Relaxed structures from a DFT study of a Ti vacancy in a stack of amorphous HfO2 between TiN(001) electrodes

They can include metastable forms and reference structures, such as a clean host or a free molecule. Learned potentials proposed many of the starting structures, and made any amorphous part.

A periodic cell (Hf53N65O106Ti64), relaxed in r2SCAN:
288
Lattice="10.79 0 0 0 10.79 0 -0.3902 -0.1193 27.2244" pbc="T T T"
Ti 2.406 0.706 0.04
Ti 1.625 4.915 0.044
Ti 5.7 5.711 0.022
N 1.152 6.931 0.021
Ti 3.245 7.336 0.037
N 9.431 8.637 0
N 0.323 0.302 0.058
N 4.484 1.15 0.051
Ti 6.537 1.662 0.063
N 8.63 1.977 0.068
Ti 10.695 2.297 0.077
Ti 8.166 4.054 0.058
N 7.776 6.141 0.052
Ti 9.846 6.544 0.074
Ti 7.326 8.129 0.062
Ti 0.754 9.024 0.101
Ti 4.875 9.866 0.071
Ti 9.074 10.765 0.111
N 2.402 0.725 2.127
Ti 4.474 1.139 2.127
N 6.545 1.568 2.136
N 10.704 2.385 2.118
Ti 2.006 2.789 2.081
N 4.058 3.22 2.082
Ti 6.121 3.622 2.081
N 8.202 4.053 2.128
Ti 10.287 4.469 2.073
N 1.574 4.868 2.073
Ti 3.628 5.298 2.077
N 5.712 5.706 2.088
Ti 7.789 6.127 2.146
N 9.865 6.536 2.139
Ti 1.153 6.937 2.127
N 3.232 7.361 2.108
Ti 5.314 7.784 2.132
N 7.372 8.202 2.123
Ti 9.443 8.598 2.086
Ti 2.826 9.437 2.054
N 4.883 9.859 2.138
Ti 6.944 10.3 2.075
N 9.04 10.697 2.149
Ti 0.327 0.323 2.159
Ti 8.625 1.981 2.157
N 0.743 9.024 2.152
Ti 1.581 4.871 4.133
N 4.469 1.144 4.242
Ti 10.704 2.396 4.223
N 1.982 2.8 4.213
Ti 4.044 3.229 4.226
N 6.127 3.634 4.212
Ti 8.197 4.049 4.223
N 10.28 4.46 4.224
N 3.638 5.292 4.213
Ti 5.709 5.704 4.223
N 7.798 6.123 4.239
N 1.153 6.954 4.23
Ti 3.216 7.374 4.235
N 5.307 7.783 4.217
N 9.457 8.612 4.249
Ti 0.74 9.04 4.242
N 2.816 9.442 4.233
N 6.964 10.274 4.236
N 0.323 0.317 4.266
Ti 2.397 0.709 4.258
Ti 6.544 1.558 4.26
N 8.623 1.972 4.25
Ti 9.879 6.53 4.266
Ti 7.396 8.203 4.25
Ti 4.881 9.85 4.252
Ti 9.046 10.686 4.279
N 1.57 4.875 6.234
N 6.54 1.553 6.349
Ti 8.608 1.98 6.346
N 4.034 3.219 6.328
Ti 6.092 3.624 6.323
N 8.2 4.038 6.333
N 5.713 5.705 6.313
Ti 7.823 6.11 6.343
Ti 1.154 6.887 6.342
N 3.227 7.36 6.317
Ti 5.33 7.789 6.302
N 7.402 8.191 6.347
N 0.738 9.039 6.349
Ti 0.315 0.355 6.369
N 2.384 0.742 6.356
Ti 4.455 1.161 6.375
N 10.692 2.4 6.394
Ti 1.962 2.857 6.37
Ti 10.359 4.464 6.367
Ti 3.592 5.266 6.377
N 9.893 6.522 6.387
Ti 9.482 8.61 6.39
Ti 2.805 9.441 6.403
N 4.887 9.861 6.351
Ti 6.969 10.263 6.376
N 9.041 10.69 6.393
Ti 3.198 7.319 8.289
Ti 2.343 0.742 8.414
Ti 6.541 1.53 8.402
N 1.973 2.7 8.394
Ti 3.987 3.313 8.386
N 6.102 3.626 8.371
Ti 8.149 3.955 8.401
N 10.182 4.431 8.38
Ti 5.748 5.749 8.37
N 1.157 7.07 8.386
N 5.318 7.785 8.397
Ti 7.415 8.227 8.403
Ti 0.7 9.027 8.405
Ti 4.95 9.794 8.395
N 4.437 1.174 8.538
N 8.578 1.971 8.514
Ti -0.03 2.536 8.536
N 3.701 5.343 8.492
N 7.829 6.098 8.484
Ti 10.068 6.408 8.464
N 2.835 9.394 8.541
Ti 9.017 10.726 8.474
N 0.325 0.356 8.554
N 9.51 8.607 8.558
N 6.966 10.24 8.564
O 8.166 4.036 10.441
O 5.731 5.752 10.393
O 10.396 2.306 10.502
O 4.019 3.348 10.545
O 7.637 8.14 10.476
O 0.754 9.235 10.521
O 2.442 0.579 10.613
O 6.524 1.303 10.57
Hf 7.676 5.971 10.634
O 9.828 6.484 10.609
O 4.795 10.057 10.631
Hf 4.43 1.433 10.704
Hf 3.669 5.344 10.659
Hf 2.842 9.252 10.674
O 9.002 10.652 10.681
O 1.702 5.361 10.775
O 3.501 7.422 11.116
Hf 0.306 0.588 11.201
Hf 8.32 2.21 11.234
Hf 9.722 8.491 11.164
Hf 6.769 9.875 11.27
Hf 0.512 5.602 12.238
O 5.722 8.477 12.539
O 8.33 9.014 12.634
O 7.223 3.02 12.74
O 7.647 6.115 12.689
O 1.286 1.374 12.792
O 9.587 1.545 12.794
O 4.155 1.662 12.762
O 4.202 5.412 12.792
O 10.467 7.433 12.807
O 2.628 9.277 12.824
O -0.108 9.93 12.793
O 6.967 0.264 12.948
O 9.957 4.273 12.998
O 1.864 3.994 13.124
Hf 3.985 7.47 13.249
O 1.86 6.624 13.554
Hf 2.794 0.446 13.747
Hf 3.779 3.621 13.698
Hf 7.2 7.775 13.816
Hf 8.962 10.652 13.805
Hf 7.798 4.458 13.857
Hf 0.375 2.842 13.962
Hf 0.835 8.481 14.136
O 5.479 7.168 14.673
O 4.432 10.301 14.725
Hf 6.103 0.736 14.779
O 2.45 2.173 14.858
O 7.381 9.405 15.017
O 5.009 2.357 15.138
O 6.259 4.701 15.083
O 8.05 1.186 15.164
O 2.955 7.901 15.181
O 1.751 10.159 15.178
O 9.939 9.577 15.307
O 8.931 3.875 15.412
O 0.562 4.648 15.44
O 8.175 6.561 15.377
O -0.094 1.538 15.502
O 3.439 4.528 15.497
Hf 2.041 5.992 15.609
O 0.304 7.186 15.835
Hf 9.739 5.518 16.419
Hf 6.209 6.194 16.38
Hf 3.769 9.409 16.446
Hf 3.544 2.611 16.607
O 6.205 -0.035 16.737
Hf 9.034 2.289 16.661
Hf 0.407 10.624 16.652
Hf 8.017 9.616 16.941
O 3.302 0.664 17.089
O 4.807 7.763 17.117
O 9.332 0.41 17.415
O 7.359 2.409 17.682
O 10.2 3.63 17.713
O 7.681 5.266 17.706
O 2.118 6.368 17.684
O 1.982 9.294 17.712
O 5.024 5.199 17.813
O 7.268 7.873 17.86
O 4.94 2.519 18.046
O 2.372 3.593 17.994
O 10.131 9.097 17.987
O 1.023 1.093 18.126
O 10.059 6.399 18.287
Hf 0.801 7.736 18.51
O 4.494 9.873 18.493
Hf 5.953 0.826 18.675
Hf 6.401 3.852 18.69
Hf 3.294 5.224 18.949
O 7.565 10.409 18.858
Hf 2.679 0.104 19.055
Hf 0.687 2.881 19.126
Hf 5.391 8.093 19.052
Hf 8.315 6.521 19.408
Hf 9.524 10.383 19.593
O 9.743 1.599 19.798
O 3.804 7.044 19.938
O 6.829 2.119 20.084
O 6.386 6.631 20.099
O 0.707 10.046 20.109
O 4.439 1.008 20.2
O 4.7 4.216 20.233
O 7.626 4.544 20.241
O 8.654 8.484 20.197
O 1.96 1.635 20.424
O 2.07 4.364 20.408
O 1.155 7.091 20.385
O 10.345 3.823 20.557
O 5.955 9.335 20.619
O 3.057 9.644 20.765
Hf 8.538 2.805 20.871
O 9.367 6.258 21.199
Hf 3.44 2.844 21.482
Hf 0.446 5.366 21.499
Hf 5.751 5.37 21.679
Hf 1.506 -0.016 21.835
Hf 2.789 7.64 21.76
Hf 7.655 9.067 21.843
Hf 4.717 10.442 21.812
O 9.062 10.623 21.795
O 3.295 0.96 22.561
O 4.98 3.502 22.698
O 4.171 6.172 22.663
O 6.655 7.243 22.651
O 8.42 2.373 22.784
O 1.72 6.237 22.825
O 4.264 8.671 22.788
O 2.224 3.544 22.947
O 1.704 9.114 22.92
O 0.539 1.213 23.049
O 7.092 4.783 23.014
O 6.439 10.381 22.96
O 10.08 4.809 23.114
Hf 8.549 6.201 23.064
O 8.995 8.209 23.108
Hf 9.433 0.986 23.589
Hf 2.956 5.23 24.297
Hf 5.175 7.553 24.297
Hf 5.938 3.593 24.597
Hf 1.725 2.381 24.658
O 5.128 5.553 24.986
O 3.086 7.253 24.988
Hf 2.327 9.272 24.958
O 8.566 10.517 24.961
O 6.117 1.613 25.073
O 10.352 2.297 25.06
O 3.615 3.302 25.092
Hf 9.843 4.311 25.098
O 1.196 4.554 25.142
O 9.254 6.387 25.056
O 6.943 8.277 25.123
Hf 9.21 8.472 25.119
O 4.546 9.539 25.131
Hf 6.397 10.446 25.068
O 2.132 0.499 25.161
O 7.861 3.887 25.24
O 0.341 8.931 25.217
N 1.609 2.632 27.059
N 5.73 3.556 27.06
N 2.433 9.293 27.131
Ti 3.685 3.087 27.193
N 9.904 4.331 27.199
N 3.247 5.179 27.167
N 4.921 7.652 27.201
N 6.569 10.205 27.185

A periodic cell (Hf53N65O106Ti64), relaxed in r2SCAN:
288
Lattice="10.79 0 0 0 10.79 0 -0.3902 -0.1193 27.2244" pbc="T T T"
Ti 2.402 0.706 0.044
Ti 1.625 4.912 0.043
Ti 5.701 5.712 0.027
N 7.77 6.141 0.044
N 1.151 6.93 0.022
Ti 3.239 7.333 0.045
N 0.321 0.3 0.057
N 4.48 1.149 0.054
Ti 6.533 1.662 0.065
N 8.624 1.98 0.064
Ti 10.69 2.299 0.081
Ti 8.161 4.047 0.058
Ti 9.842 6.543 0.088
Ti 7.315 8.131 0.059
Ti 0.753 9.033 0.095
Ti 4.869 9.87 0.073
Ti 9.072 10.765 0.114
N 2.399 0.725 2.131
Ti 4.473 1.139 2.131
N 6.541 1.567 2.139
N 10.7 2.381 2.125
Ti 2.001 2.786 2.087
N 4.054 3.218 2.088
Ti 6.119 3.622 2.085
N 8.198 4.052 2.129
Ti 10.289 4.455 2.071
N 1.571 4.865 2.079
Ti 3.621 5.294 2.08
N 5.708 5.706 2.091
Ti 7.782 6.127 2.137
N 9.862 6.535 2.112
Ti 1.153 6.937 2.128
N 3.228 7.36 2.11
Ti 5.312 7.785 2.13
N 7.37 8.201 2.122
Ti 9.441 8.611 2.078
Ti 2.816 9.438 2.057
N 4.879 9.858 2.141
Ti 6.94 10.297 2.076
Ti 0.324 0.323 2.156
Ti 8.62 1.978 2.152
N 0.738 9.024 2.154
N 9.036 10.696 2.152
N 4.465 1.142 4.247
Ti 10.697 2.384 4.229
N 1.977 2.799 4.218
Ti 4.04 3.233 4.227
N 6.122 3.632 4.213
Ti 8.202 4.049 4.235
N 10.28 4.46 4.227
Ti 1.571 4.874 4.154
N 3.632 5.289 4.218
Ti 5.705 5.704 4.224
N 7.796 6.121 4.235
Ti 9.872 6.532 4.176
N 1.149 6.951 4.231
Ti 3.219 7.373 4.232
N 5.307 7.782 4.217
N 9.452 8.61 4.248
N 2.812 9.44 4.238
N 6.961 10.273 4.238
N 0.319 0.314 4.263
Ti 2.392 0.704 4.265
Ti 6.546 1.556 4.269
N 8.619 1.97 4.253
Ti 7.394 8.203 4.253
Ti 0.73 9.033 4.268
Ti 4.883 9.843 4.258
Ti 9.038 10.69 4.272
N 4.025 3.217 6.326
Ti 6.091 3.623 6.322
N 8.206 4.043 6.335
N 1.556 4.88 6.261
N 5.716 5.7 6.307
N 9.875 6.529 6.28
Ti 1.093 6.899 6.344
N 3.23 7.359 6.313
Ti 5.346 7.784 6.302
N 7.405 8.187 6.343
Ti 0.314 0.318 6.37
N 2.377 0.735 6.356
Ti 4.447 1.159 6.38
N 6.542 1.554 6.351
Ti 8.613 1.996 6.353
N 10.685 2.398 6.381
Ti 1.945 2.85 6.372
Ti 10.34 4.515 6.381
Ti 3.578 5.263 6.375
Ti 7.865 6.114 6.36
Ti 9.476 8.555 6.403
N 0.733 9.021 6.357
Ti 2.815 9.436 6.405
N 4.891 9.857 6.351
Ti 6.968 10.263 6.385
N 9.036 10.686 6.388
Ti 5.723 5.708 8.337
Ti 3.298 7.341 8.278
Ti 2.358 0.729 8.408
Ti 6.546 1.549 8.399
N 1.97 2.693 8.402
Ti 3.969 3.294 8.388
N 6.098 3.627 8.384
Ti 8.151 3.978 8.386
N 10.228 4.368 8.388
N 1.243 7.073 8.411
N 5.328 7.778 8.406
Ti 7.464 8.2 8.395
Ti 0.624 9.046 8.394
Ti 4.965 9.798 8.394
N 4.441 1.165 8.543
N 8.573 1.976 8.528
Ti -0.045 2.403 8.511
N 3.668 5.339 8.514
N 7.747 6.087 8.469
N 9.477 8.69 8.524
N 2.845 9.39 8.542
Ti 8.995 10.739 8.469
N 0.321 0.333 8.575
N 6.97 10.231 8.589
Ti 0.331 5.737 9.294
O 5.718 5.72 10.424
O 10.402 2.294 10.512
O 8.199 4.046 10.45
O 7.693 8.119 10.487
O 0.754 9.21 10.525
O 2.445 0.564 10.624
O 6.531 1.306 10.578
O 3.99 3.341 10.577
Hf 3.74 5.339 10.65
Hf 7.672 5.974 10.567
O 4.802 10.048 10.642
Hf 4.438 1.423 10.696
O 1.552 5.268 10.692
O 9.934 6.421 10.669
Hf 2.847 9.248 10.651
O 9.01 10.638 10.703
O 3.418 7.375 11.121
Hf 0.311 0.576 11.193
Hf 8.328 2.217 11.226
Hf 9.736 8.493 11.193
Hf 6.789 9.874 11.245
Hf 0.531 5.582 12.395
O 5.722 8.449 12.513
O 8.331 9.014 12.637
O 7.236 3.023 12.743
O 7.668 6.116 12.666
O 1.293 1.357 12.791
O 9.596 1.552 12.81
O 4.172 1.658 12.771
O 4.196 5.414 12.796
O 2.639 9.272 12.83
O -0.111 9.911 12.783
O 6.965 0.254 12.942
O 10.454 7.413 12.868
O 9.97 4.281 13.037
O 1.867 4.005 13.096
Hf 3.988 7.481 13.261
O 1.886 6.63 13.588
Hf 2.813 0.433 13.735
Hf 3.797 3.618 13.704
Hf 7.201 7.763 13.799
Hf 8.957 10.651 13.802
Hf 7.789 4.473 13.857
Hf 0.392 2.8 13.966
Hf 0.84 8.496 14.168
O 5.477 7.18 14.677
O 4.441 10.297 14.72
Hf 6.104 0.743 14.767
O 2.448 2.188 14.84
O 7.39 9.396 15.012
O 5.006 2.364 15.14
O 6.243 4.715 15.071
O 8.05 1.179 15.166
O 2.958 7.916 15.2
O 1.753 10.179 15.178
O 9.954 9.586 15.299
O 8.92 3.883 15.417
O 0.567 4.684 15.421
O 8.176 6.555 15.368
O -0.088 1.549 15.513
O 3.433 4.534 15.492
Hf 2.059 6.014 15.662
O 0.317 7.206 15.849
Hf 9.738 5.52 16.422
Hf 6.211 6.205 16.385
Hf 3.787 9.423 16.456
Hf 3.538 2.617 16.61
O 6.191 -0.038 16.728
Hf 9.03 2.297 16.663
Hf 0.409 10.624 16.665
Hf 8.01 9.621 16.939
O 3.31 0.671 17.087
O 4.81 7.765 17.122
O 9.332 0.414 17.41
O 7.351 2.414 17.674
O 10.203 3.639 17.706
O 7.682 5.27 17.703
O 2.12 6.384 17.714
O 1.984 9.302 17.712
O 5.023 5.205 17.811
O 7.269 7.875 17.853
O 4.934 2.53 18.045
O 2.368 3.61 17.988
O 10.126 9.104 17.987
O 1.031 1.103 18.122
O 10.063 6.409 18.288
Hf 0.797 7.756 18.534
O 4.495 9.875 18.496
Hf 5.948 0.833 18.671
Hf 6.4 3.86 18.692
O 7.56 10.415 18.851
Hf 3.301 5.226 18.967
Hf 2.682 0.108 19.06
Hf 0.69 2.887 19.128
Hf 5.392 8.092 19.061
Hf 8.32 6.522 19.413
Hf 9.515 10.387 19.599
O 9.742 1.604 19.788
O 3.808 7.045 19.946
O 6.829 2.123 20.077
O 6.388 6.626 20.095
O 0.703 10.039 20.101
O 4.439 1.008 20.196
O 4.704 4.218 20.234
O 7.634 4.544 20.235
O 8.647 8.486 20.194
O 1.957 1.635 20.423
O 2.071 4.361 20.411
O 1.155 7.094 20.4
O 10.347 3.824 20.555
O 5.957 9.337 20.617
O 3.054 9.646 20.762
Hf 8.538 2.807 20.87
O 9.371 6.259 21.199
Hf 3.437 2.845 21.495
Hf 0.446 5.363 21.509
Hf 5.748 5.375 21.688
Hf 1.503 -0.02 21.835
Hf 2.786 7.64 21.773
Hf 7.653 9.068 21.849
Hf 4.717 10.441 21.814
O 9.061 10.625 21.785
O 3.293 0.959 22.557
O 6.653 7.24 22.647
O 4.976 3.504 22.7
O 4.166 6.171 22.668
O 8.417 2.37 22.779
O 1.717 6.235 22.834
O 4.272 8.67 22.782
O 1.708 9.115 22.921
O 0.537 1.209 23.047
O 2.218 3.543 22.95
O 7.093 4.78 23.009
O 6.439 10.385 22.957
O 10.074 4.805 23.113
Hf 8.547 6.201 23.065
O 8.994 8.208 23.105
Hf 9.433 0.991 23.594
Hf 2.955 5.232 24.311
Hf 5.169 7.555 24.305
Hf 5.933 3.592 24.606
Hf 1.723 2.383 24.669
O 5.125 5.554 24.986
O 9.249 6.388 25.049
O 3.084 7.256 24.987
Hf 2.323 9.275 24.971
O 8.563 10.517 24.955
O 6.11 1.613 25.07
O 10.348 2.297 25.056
O 3.611 3.302 25.093
Hf 9.839 4.31 25.102
O 1.191 4.555 25.144
O 6.939 8.28 25.116
Hf 9.207 8.474 25.12
O 4.543 9.541 25.128
Hf 6.394 10.446 25.071
O 2.128 0.501 25.162
O 7.857 3.886 25.236
O 0.337 8.932 25.211
N 1.604 2.634 27.062
N 5.727 3.555 27.061
N 2.43 9.293 27.137
Ti 3.681 3.087 27.201
N 9.899 4.333 27.197
N 3.242 5.178 27.163
N 4.917 7.653 27.198
N 9.038 8.515 27.218
N 6.565 10.204 27.184

A periodic cell (Hf53N65O106Ti64), relaxed in r2SCAN:
288
Lattice="10.79 0 0 0 10.79 0 -0.3902 -0.1193 27.2244" pbc="T T T"
Ti 2.418 0.703 0.042
Ti 5.707 5.711 0.032
N 1.159 6.932 0.03
Ti 3.252 7.337 0.049
N 9.435 8.638 0.004
N 0.329 0.299 0.055
N 4.489 1.149 0.057
Ti 6.548 1.666 0.072
N 8.632 1.978 0.07
Ti 10.698 2.292 0.086
Ti 8.165 4.06 0.063
Ti 1.632 4.923 0.05
N 7.782 6.141 0.058
Ti 9.85 6.552 0.083
Ti 7.33 8.129 0.07
Ti 0.757 9.031 0.109
Ti 4.88 9.87 0.079
Ti 9.077 10.753 0.11
N 2.408 0.727 2.135
Ti 4.481 1.14 2.134
N 6.553 1.569 2.145
N 10.711 2.385 2.103
Ti 2.014 2.79 2.079
N 4.066 3.221 2.094
Ti 6.133 3.625 2.091
N 8.21 4.053 2.137
Ti 10.293 4.47 2.08
N 1.582 4.867 2.081
Ti 3.637 5.297 2.089
N 5.72 5.708 2.101
N 9.873 6.536 2.149
Ti 1.16 6.936 2.137
N 3.238 7.362 2.117
Ti 5.321 7.787 2.143
N 7.38 8.203 2.132
Ti 9.448 8.604 2.087
Ti 2.833 9.442 2.062
N 4.89 9.861 2.148
Ti 6.952 10.299 2.085
Ti 0.333 0.323 2.154
Ti 8.631 1.979 2.152
Ti 7.797 6.129 2.152
N 0.749 9.026 2.161
N 9.048 10.699 2.156
Ti 10.713 2.393 4.169
N 1.993 2.802 4.222
Ti 4.062 3.227 4.234
N 6.139 3.634 4.221
Ti 8.216 4.046 4.248
N 10.294 4.461 4.232
Ti 1.586 4.862 4.152
N 3.648 5.292 4.224
Ti 5.721 5.701 4.239
N 7.809 6.123 4.249
N 1.162 6.954 4.24
Ti 3.222 7.374 4.24
N 5.315 7.784 4.224
Ti 0.747 9.042 4.245
N 2.822 9.444 4.241
N 6.973 10.275 4.246
N 0.332 0.318 4.277
Ti 2.4 0.723 4.286
N 4.476 1.146 4.255
Ti 6.553 1.556 4.272
N 8.633 1.971 4.265
Ti 9.889 6.541 4.275
Ti 7.407 8.208 4.264
N 9.465 8.617 4.254
Ti 4.887 9.857 4.266
Ti 9.058 10.691 4.304
N -0.085 2.398 6.283
N 4.047 3.216 6.333
Ti 6.138 3.622 6.334
N 1.581 4.87 6.257
N 5.73 5.704 6.314
Ti 1.167 6.871 6.344
N 3.235 7.362 6.323
Ti 5.334 7.786 6.304
Ti 0.311 0.408 6.419
N 2.382 0.755 6.375
Ti 4.45 1.173 6.392
N 6.556 1.553 6.358
Ti 8.677 1.984 6.394
Ti 1.927 2.846 6.404
N 8.235 4.035 6.357
Ti 10.366 4.418 6.391
Ti 3.616 5.253 6.387
Ti 7.835 6.11 6.364
N 9.904 6.526 6.377
N 7.413 8.197 6.355
Ti 9.499 8.629 6.397
N 0.744 9.045 6.351
Ti 2.796 9.455 6.414
N 4.89 9.866 6.357
Ti 6.975 10.271 6.386
N 9.052 10.698 6.409
Ti 3.206 7.327 8.294
Ti 2.3 0.722 8.424
Ti 6.522 1.497 8.405
Ti 4.098 3.322 8.392
N 6.142 3.621 8.402
Ti 8.181 3.9 8.41
N 10.223 4.508 8.407
Ti 5.764 5.769 8.357
Ti 10.042 6.544 8.44
N 1.171 7.04 8.399
N 5.326 7.785 8.415
Ti 7.4 8.236 8.403
Ti 0.729 9.016 8.408
Ti 4.939 9.786 8.395
N 4.433 1.168 8.55
N 2.058 2.765 8.451
N 3.71 5.344 8.503
N 7.838 6.106 8.491
N 2.834 9.402 8.544
Ti 9.066 10.744 8.482
N 0.339 0.275 8.556
N 8.501 1.943 8.567
N 9.52 8.608 8.582
N 6.968 10.244 8.583
Ti 0.725 3.65 9.436
O 5.728 5.736 10.429
O 8.232 4.054 10.454
O 7.649 8.143 10.483
O 0.759 9.222 10.533
O 2.429 0.57 10.626
O 6.512 1.28 10.593
O 10.557 2.445 10.55
O 4.054 3.342 10.576
O 1.556 4.95 10.626
Hf 3.744 5.333 10.631
Hf 7.696 5.978 10.611
O 9.867 6.487 10.623
O 4.78 10.037 10.644
Hf 4.426 1.414 10.696
Hf 2.83 9.242 10.669
O 9.037 10.701 10.687
O 3.329 7.336 11.107
Hf 0.309 0.593 11.157
Hf 8.315 2.207 11.182
Hf 9.725 8.5 11.17
Hf 6.753 9.87 11.263
Hf 0.513 5.602 12.241
O 5.695 8.444 12.514
O 8.322 9.023 12.63
O 7.232 3.031 12.693
O 7.648 6.12 12.682
O 1.277 1.361 12.787
O 9.582 1.573 12.756
O 4.149 1.651 12.767
O 4.195 5.411 12.787
O 10.46 7.425 12.813
O 2.636 9.262 12.827
O -0.111 9.934 12.772
O 6.949 0.248 12.952
O 9.995 4.346 13.012
O 1.872 4.005 13.104
Hf 3.963 7.458 13.264
O 1.853 6.607 13.541
Hf 2.788 0.437 13.736
Hf 3.79 3.613 13.696
Hf 7.77 4.461 13.846
Hf 7.187 7.775 13.805
Hf 8.959 10.671 13.786
Hf 0.393 2.837 13.957
Hf 0.821 8.481 14.139
O 5.465 7.173 14.673
O 4.423 10.288 14.726
Hf 6.095 0.723 14.779
O 2.437 2.181 14.842
O 7.381 9.403 15.014
O 8.041 1.203 15.135
O 5 2.349 15.136
O 6.232 4.701 15.058
O 2.938 7.885 15.176
O 1.75 10.153 15.176
O 9.946 9.576 15.279
O 8.922 3.875 15.387
O 0.563 4.631 15.449
O 8.154 6.555 15.368
O -0.102 1.535 15.481
O 3.433 4.526 15.49
Hf 2.03 5.981 15.624
O 0.285 7.171 15.808
Hf 9.727 5.513 16.409
Hf 6.195 6.193 16.378
Hf 3.752 9.402 16.445
Hf 9.021 2.289 16.645
Hf 3.535 2.606 16.605
Hf 0.398 10.621 16.647
O 6.21 -0.035 16.735
Hf 8.009 9.605 16.943
O 3.29 0.66 17.079
O 4.792 7.753 17.114
O 9.319 0.408 17.387
O 7.351 2.41 17.67
O 10.186 3.626 17.703
O 7.671 5.261 17.695
O 2.098 6.367 17.689
O 1.97 9.287 17.708
O 5.012 5.191 17.805
O 7.252 7.866 17.855
O 4.932 2.512 18.04
O 2.362 3.593 17.987
O 10.12 9.098 17.978
O 1.014 1.089 18.117
O 10.048 6.403 18.277
Hf 0.789 7.741 18.528
O 4.487 9.868 18.481
Hf 5.95 0.821 18.674
Hf 6.392 3.849 18.686
O 7.566 10.407 18.855
Hf 3.286 5.22 18.953
Hf 2.674 0.1 19.053
Hf 0.678 2.877 19.119
Hf 5.38 8.087 19.052
Hf 8.308 6.513 19.41
Hf 9.517 10.38 19.598
O 9.736 1.595 19.786
O 3.793 7.04 19.933
O 6.824 2.116 20.075
O 6.377 6.623 20.093
O 0.703 10.033 20.101
O 4.434 0.998 20.191
O 4.694 4.213 20.229
O 7.622 4.538 20.232
O 8.649 8.475 20.192
O 1.954 1.629 20.417
O 2.064 4.358 20.407
O 1.146 7.086 20.394
O 10.341 3.818 20.551
O 5.954 9.332 20.609
O 3.054 9.637 20.758
Hf 8.533 2.802 20.866
O 9.361 6.248 21.199
Hf 3.433 2.841 21.49
Hf 0.441 5.357 21.506
Hf 5.747 5.364 21.682
Hf 1.505 -0.025 21.834
Hf 2.785 7.635 21.768
Hf 7.654 9.061 21.846
Hf 4.717 10.434 21.809
O 9.06 10.618 21.783
O 3.293 0.954 22.551
O 6.654 7.237 22.647
O 4.977 3.499 22.696
O 4.167 6.167 22.662
O 8.417 2.365 22.775
O 1.717 6.231 22.828
O 4.268 8.665 22.782
O 1.709 9.11 22.921
O 0.539 1.201 23.048
O 2.22 3.539 22.952
O 7.092 4.776 23.011
O 6.437 10.374 22.958
O 10.077 4.804 23.116
Hf 8.547 6.197 23.07
O 8.994 8.206 23.107
Hf 9.436 0.99 23.594
Hf 2.959 5.23 24.305
Hf 5.176 7.553 24.302
Hf 5.938 3.591 24.605
Hf 1.728 2.382 24.677
O 5.131 5.554 24.987
O 3.091 7.253 24.989
Hf 2.329 9.27 24.97
O 8.568 10.517 24.957
O 6.119 1.612 25.073
O 10.353 2.3 25.053
O 3.62 3.306 25.094
Hf 9.845 4.314 25.107
O 1.198 4.561 25.148
O 9.255 6.386 25.057
O 6.945 8.276 25.124
Hf 9.213 8.47 25.123
O 4.55 9.535 25.132
Hf 6.399 10.444 25.073
O 2.138 0.499 25.161
O 7.862 3.889 25.242
O 0.345 8.927 25.22
N 1.616 2.631 27.055
N 5.735 3.557 27.065
N 2.439 9.293 27.138
Ti 3.691 3.087 27.206
N 9.909 4.334 27.204
N 3.252 5.181 27.175
N 4.927 7.652 27.21
N 6.573 10.206 27.189
